Relaxed structures: Hf2Co2Zn

The outermost plane of Co on both faces of a (010) film of Hf2Co2Zn was replaced by Fe, Ni or Cu. The film has 20 atoms in its cell. They relaxed, at the in-plane lattice that an earlier step gave it.

A (010) film of Hf2Co2Zn, about 10 Å thick (on the ordered crystal's own axes), relaxed in PBEsol:
20
Lattice="3.9832 0 0 0 7.3172 0 0 0 22.997" pbc="T T F"
Co 0 0 6.751
Zn 0 3.659 7.609
Hf 1.992 1.505 7.684
Hf 1.992 5.812 7.684
Co 0 0 8.894
Co 1.992 3.659 8.963
Hf 0 2.149 10.221
Hf 0 5.169 10.221
Zn 1.992 0 10.254
Co 1.992 3.659 11.305
Co 0 0 11.692
Zn 0 3.659 12.743
Hf 1.992 1.51 12.776
Hf 1.992 5.807 12.776
Co 0 0 14.034
Co 1.992 3.659 14.103
Hf 0 2.153 15.313
Hf 0 5.164 15.313
Zn 1.992 0 15.388
Co 1.992 3.659 16.246

A (010) film of Hf2Co2Zn, about 10 Å thick (on the ordered crystal's own axes), relaxed in r2SCAN:
20
Lattice="3.9832 0 0 0 7.3172 0 0 0 22.997" pbc="T T F"
Co 0 0 6.7
Hf 1.992 1.519 7.636
Zn 0 3.659 7.588
Hf 1.992 5.799 7.636
Co 0 0 8.848
Co 1.992 3.659 8.952
Zn 1.992 0 10.231
Hf 0 2.143 10.208
Hf 0 5.174 10.208
Co 1.992 3.659 11.308
Co 0 0 11.689
Hf 1.992 1.515 12.789
Zn 0 3.659 12.766
Hf 1.992 5.802 12.789
Co 0 0 14.045
Co 1.992 3.659 14.149
Zn 1.992 0 15.409
Hf 0 2.14 15.361
Hf 0 5.177 15.361
Co 1.992 3.659 16.297

A (010) film of Hf2Co2Zn, about 10 Å thick (on the ordered crystal's own axes), with Fe for the outermost Co, spin-polarized, relaxed in PBEsol:
20
Lattice="3.9832 0 0 0 7.3172 0 0 0 22.4955" pbc="T T F"
Fe 0 0 6.402
Zn 0 3.659 7.374
Hf 1.992 1.546 7.458
Hf 1.992 5.772 7.458
Co 0 0 8.55
Co 1.992 3.659 8.804
Zn 1.992 0 9.963
Hf 0 2.155 9.979
Hf 0 5.162 9.979
Co 1.992 3.659 11.123
Co 0 0 11.372
Hf 1.992 1.504 12.516
Zn 0 3.659 12.533
Hf 1.992 5.813 12.516
Co 0 0 13.692
Co 1.992 3.659 13.946
Hf 0 2.113 15.037
Hf 0 5.204 15.037
Zn 1.992 0 15.121
Fe 1.992 3.659 16.093

A (010) film of Hf2Co2Zn, about 10 Å thick (on the ordered crystal's own axes), with Fe for the outermost Co, spin-polarized, relaxed in r2SCAN (doubtful):
20
Lattice="3.9832 0 0 0 7.3172 0 0 0 22.4955" pbc="T T F"
Fe 0 0 6.18
Hf 1.992 1.574 7.428
Zn 0 3.659 7.383
Hf 1.992 5.744 7.428
Co 0 0 8.415
Co 1.992 3.659 8.865
Zn 1.992 0 9.916
Hf 0 2.133 9.964
Hf 0 5.184 9.964
Co 1.992 3.659 11.101
Co 0 0 11.395
Hf 1.992 1.526 12.532
Hf 1.992 5.792 12.532
Zn 0 3.659 12.579
Co 0 0 13.63
Co 1.992 3.659 14.08
Zn 1.992 0 15.112
Hf 0 2.085 15.067
Hf 0 5.232 15.067
Fe 1.992 3.659 16.316

A (010) film of Hf2Co2Zn, about 10 Å thick (on the ordered crystal's own axes), with Ni for the outermost Co, relaxed in PBEsol:
20
Lattice="3.9832 0 0 0 7.3172 0 0 0 22.4955" pbc="T T F"
Ni 0 0 6.384
Zn 0 3.659 7.381
Hf 1.992 1.511 7.475
Hf 1.992 5.806 7.475
Co 0 0 8.596
Co 1.992 3.659 8.761
Zn 1.992 0 9.988
Hf 0 2.153 9.976
Hf 0 5.164 9.976
Co 1.992 3.659 11.094
Co 0 0 11.402
Hf 1.992 1.506 12.519
Zn 0 3.659 12.507
Hf 1.992 5.812 12.519
Co 0 0 13.734
Co 1.992 3.659 13.899
Hf 0 2.148 15.02
Hf 0 5.169 15.02
Zn 1.992 0 15.114
Ni 1.992 3.659 16.111

A (010) film of Hf2Co2Zn, about 10 Å thick (on the ordered crystal's own axes), with Ni for the outermost Co, relaxed in r2SCAN:
20
Lattice="3.9832 0 0 0 7.3172 0 0 0 22.4955" pbc="T T F"
Ni 0 0 6.331
Hf 1.992 1.522 7.434
Zn 0 3.659 7.362
Hf 1.992 5.795 7.434
Co 0 0 8.551
Co 1.992 3.659 8.746
Zn 1.992 0 9.967
Hf 0 2.15 9.964
Hf 0 5.168 9.964
Co 1.992 3.659 11.097
Co 0 0 11.399
Hf 1.992 1.509 12.531
Zn 0 3.659 12.529
Hf 1.992 5.808 12.531
Co 0 0 13.75
Co 1.992 3.659 13.945
Zn 1.992 0 15.134
Hf 0 2.137 15.062
Hf 0 5.18 15.062
Ni 1.992 3.659 16.165

A (010) film of Hf2Co2Zn, about 10 Å thick (on the ordered crystal's own axes), with Cu for the outermost Co, relaxed in PBEsol:
20
Lattice="3.9832 0 0 0 7.3172 0 0 0 22.4955" pbc="T T F"
Cu 0 0 6.193
Zn 0 3.659 7.414
Hf 1.992 1.532 7.508
Hf 1.992 5.785 7.508
Co 0 0 8.506
Co 1.992 3.659 8.839
Zn 1.992 0 9.957
Hf 0 2.157 9.983
Hf 0 5.16 9.983
Co 1.992 3.659 11.152
Co 0 0 11.343
Hf 1.992 1.502 12.512
Zn 0 3.659 12.539
Hf 1.992 5.816 12.512
Co 0 0 13.657
Co 1.992 3.659 13.989
Hf 0 2.126 14.987
Hf 0 5.191 14.987
Zn 1.992 0 15.081
Cu 1.992 3.659 16.303

A (010) film of Hf2Co2Zn, about 10 Å thick (on the ordered crystal's own axes), with Cu for the outermost Co, relaxed in r2SCAN:
20
Lattice="3.9832 0 0 0 7.3172 0 0 0 22.4955" pbc="T T F"
Cu 0 0 6.141
Zn 0 3.659 7.4
Hf 1.992 1.539 7.464
Hf 1.992 5.778 7.464
Co 0 0 8.467
Co 1.992 3.659 8.825
Zn 1.992 0 9.938
Hf 0 2.155 9.97
Hf 0 5.163 9.97
Co 1.992 3.659 11.154
Co 0 0 11.342
Hf 1.992 1.504 12.526
Hf 1.992 5.813 12.526
Zn 0 3.659 12.558
Co 0 0 13.671
Co 1.992 3.659 14.029
Hf 0 2.119 15.031
Hf 0 5.198 15.031
Zn 1.992 0 15.096
Cu 1.992 3.659 16.354
